Relaxed structures: PtAl4Si

In PtAl4Si, every Pt atom was replaced by Ni, Pd, Ag or Au. Each began in the structure of PtAl4Si, and the atoms and the lattice relaxed within its symmetry.

PtAl4Si (P4/mmm), relaxed in AM05 (VASP):
{"group": "P4/mmm", "cell": {"a": 4.237, "c": 5.774}, "sites": [["Al", "4i", 0, 0.5, 0.2398], ["Pt", "1a", 0, 0, 0], ["Si", "1d", 0.5, 0.5, 0.5]]}

PtAl4Si (P4/mmm), relaxed in SCAN+rVV10 (VASP):
{"group": "P4/mmm", "cell": {"a": 4.221, "c": 5.766}, "sites": [["Al", "4i", 0, 0.5, 0.2388], ["Pt", "1a", 0, 0, 0], ["Si", "1d", 0.5, 0.5, 0.5]]}

NiAl4Si (P4/mmm), relaxed in PBEsol (our DFT code):
{"group": "P4/mmm", "cell": {"a": 4.029, "c": 6.0}, "sites": [["Al", "4i", 0, 0.5, 0.2245], ["Ni", "1a", 0, 0, 0], ["Si", "1d", 0.5, 0.5, 0.5]]}

NiAl4Si (P4/mmm), relaxed in AM05 (VASP):
{"group": "P4/mmm", "cell": {"a": 4.026, "c": 5.997}, "sites": [["Al", "4i", 0, 0.5, 0.2248], ["Ni", "1a", 0, 0, 0], ["Si", "1d", 0.5, 0.5, 0.5]]}

NiAl4Si (P4/mmm), relaxed in SCAN+rVV10 (VASP):
{"group": "P4/mmm", "cell": {"a": 4.01, "c": 6.002}, "sites": [["Al", "4i", 0, 0.5, 0.2239], ["Ni", "1a", 0, 0, 0], ["Si", "1d", 0.5, 0.5, 0.5]]}

NiAl4Si (P4/mmm), relaxed in r2SCAN+rVV10 (VASP):
{"group": "P4/mmm", "cell": {"a": 4.027, "c": 5.968}, "sites": [["Al", "4i", 0, 0.5, 0.2243], ["Ni", "1a", 0, 0, 0], ["Si", "1d", 0.5, 0.5, 0.5]]}

NiAl4Si (P4/mmm), relaxed in HSE06 (our DFT code):
{"group": "P4/mmm", "cell": {"a": 4.018, "c": 6.057}, "sites": [["Al", "4i", 0, 0.5, 0.224], ["Ni", "1a", 0, 0, 0], ["Si", "1d", 0.5, 0.5, 0.5]]}

PdAl4Si (P4/mmm), relaxed in PBEsol (our DFT code):
{"group": "P4/mmm", "cell": {"a": 4.224, "c": 5.831}, "sites": [["Al", "4i", 0, 0.5, 0.2399], ["Pd", "1a", 0, 0, 0], ["Si", "1d", 0.5, 0.5, 0.5]]}

PdAl4Si (P4/mmm), relaxed in AM05 (VASP):
{"group": "P4/mmm", "cell": {"a": 4.22, "c": 5.822}, "sites": [["Al", "4i", 0, 0.5, 0.2402], ["Pd", "1a", 0, 0, 0], ["Si", "1d", 0.5, 0.5, 0.5]]}

PdAl4Si (P4/mmm), relaxed in SCAN+rVV10 (VASP):
{"group": "P4/mmm", "cell": {"a": 4.208, "c": 5.807}, "sites": [["Al", "4i", 0, 0.5, 0.2391], ["Pd", "1a", 0, 0, 0], ["Si", "1d", 0.5, 0.5, 0.5]]}

PdAl4Si (P4/mmm), relaxed in r2SCAN+rVV10 (VASP):
{"group": "P4/mmm", "cell": {"a": 4.222, "c": 5.811}, "sites": [["Al", "4i", 0, 0.5, 0.2399], ["Pd", "1a", 0, 0, 0], ["Si", "1d", 0.5, 0.5, 0.5]]}

PdAl4Si (P4/mmm), relaxed in HSE06 (our DFT code):
{"group": "P4/mmm", "cell": {"a": 4.257, "c": 5.748}, "sites": [["Al", "4i", 0, 0.5, 0.2413], ["Pd", "1a", 0, 0, 0], ["Si", "1d", 0.5, 0.5, 0.5]]}

AgAl4Si (P4/mmm), relaxed in PBEsol (our DFT code):
{"group": "P4/mmm", "cell": {"a": 4.414, "c": 5.587}, "sites": [["Ag", "1a", 0, 0, 0], ["Al", "4i", 0, 0.5, 0.253], ["Si", "1d", 0.5, 0.5, 0.5]]}

AgAl4Si (P4/mmm), relaxed in AM05 (VASP):
{"group": "P4/mmm", "cell": {"a": 4.407, "c": 5.584}, "sites": [["Ag", "1a", 0, 0, 0], ["Al", "4i", 0, 0.5, 0.2532], ["Si", "1d", 0.5, 0.5, 0.5]]}

AgAl4Si (P4/mmm), relaxed in SCAN+rVV10 (VASP):
{"group": "P4/mmm", "cell": {"a": 4.402, "c": 5.538}, "sites": [["Ag", "1a", 0, 0, 0], ["Al", "4i", 0, 0.5, 0.2526], ["Si", "1d", 0.5, 0.5, 0.5]]}

AgAl4Si (P4/mmm), relaxed in r2SCAN+rVV10 (VASP):
{"group": "P4/mmm", "cell": {"a": 4.402, "c": 5.591}, "sites": [["Ag", "1a", 0, 0, 0], ["Al", "4i", 0, 0.5, 0.253], ["Si", "1d", 0.5, 0.5, 0.5]]}

AgAl4Si (P4/mmm), relaxed in HSE06 (our DFT code):
{"group": "P4/mmm", "cell": {"a": 4.353, "c": 5.802}, "sites": [["Ag", "1a", 0, 0, 0], ["Al", "4i", 0, 0.5, 0.2493], ["Si", "1d", 0.5, 0.5, 0.5]]}

AuAl4Si (P4/mmm), relaxed in PBEsol (our DFT code):
{"group": "P4/mmm", "cell": {"a": 4.402, "c": 5.539}, "sites": [["Al", "4i", 0, 0.5, 0.2527], ["Au", "1a", 0, 0, 0], ["Si", "1d", 0.5, 0.5, 0.5]]}

AuAl4Si (P4/mmm), relaxed in AM05 (VASP):
{"group": "P4/mmm", "cell": {"a": 4.395, "c": 5.534}, "sites": [["Al", "4i", 0, 0.5, 0.2527], ["Au", "1a", 0, 0, 0], ["Si", "1d", 0.5, 0.5, 0.5]]}

AuAl4Si (P4/mmm), relaxed in SCAN+rVV10 (VASP):
{"group": "P4/mmm", "cell": {"a": 4.374, "c": 5.517}, "sites": [["Al", "4i", 0, 0.5, 0.2521], ["Au", "1a", 0, 0, 0], ["Si", "1d", 0.5, 0.5, 0.5]]}

AuAl4Si (P4/mmm), relaxed in r2SCAN+rVV10 (VASP):
{"group": "P4/mmm", "cell": {"a": 4.39, "c": 5.535}, "sites": [["Al", "4i", 0, 0.5, 0.2526], ["Au", "1a", 0, 0, 0], ["Si", "1d", 0.5, 0.5, 0.5]]}

AuAl4Si (P4/mmm), relaxed in HSE06 (our DFT code):
{"group": "P4/mmm", "cell": {"a": 4.319, "c": 5.821}, "sites": [["Al", "4i", 0, 0.5, 0.2472], ["Au", "1a", 0, 0, 0], ["Si", "1d", 0.5, 0.5, 0.5]]}

NiAl4Si (P4/mmm), held on the lattice of PtAl4Si, relaxed in r2SCAN (our DFT code):
{"group": "P4/mmm", "cell": {"a": 4.243, "c": 5.793}, "sites": [["Al", "4i", 0, 0.5, 0.2287], ["Ni", "1a", 0, 0, 0], ["Si", "1d", 0.5, 0.5, 0.5]]}

NiAl4Si (P4/mmm), held on the lattice of PtAl4Si, relaxed in PBEsol (our DFT code):
{"group": "P4/mmm", "cell": {"a": 4.243, "c": 5.778}, "sites": [["Al", "4i", 0, 0.5, 0.2297], ["Ni", "1a", 0, 0, 0], ["Si", "1d", 0.5, 0.5, 0.5]]}

NiAl4Si (P4/mmm), held on the lattice of PtAl4Si, relaxed in AM05 (VASP):
{"group": "P4/mmm", "cell": {"a": 4.237, "c": 5.774}, "sites": [["Al", "4i", 0, 0.5, 0.2302], ["Ni", "1a", 0, 0, 0], ["Si", "1d", 0.5, 0.5, 0.5]]}

NiAl4Si (P4/mmm), held on the lattice of PtAl4Si, relaxed in SCAN+rVV10 (VASP):
{"group": "P4/mmm", "cell": {"a": 4.222, "c": 5.766}, "sites": [["Al", "4i", 0, 0.5, 0.2287], ["Ni", "1a", 0, 0, 0], ["Si", "1d", 0.5, 0.5, 0.5]]}

NiAl4Si (P4/mmm), held on the lattice of PtAl4Si, relaxed in r2SCAN+rVV10 (VASP):
{"group": "P4/mmm", "cell": {"a": 4.234, "c": 5.777}, "sites": [["Al", "4i", 0, 0.5, 0.229], ["Ni", "1a", 0, 0, 0], ["Si", "1d", 0.5, 0.5, 0.5]]}

NiAl4Si (P4/mmm), held on the lattice of PtAl4Si, relaxed in HSE06 (our DFT code):
{"group": "P4/mmm", "cell": {"a": 4.253, "c": 5.765}, "sites": [["Al", "4i", 0, 0.5, 0.2293], ["Ni", "1a", 0, 0, 0], ["Si", "1d", 0.5, 0.5, 0.5]]}
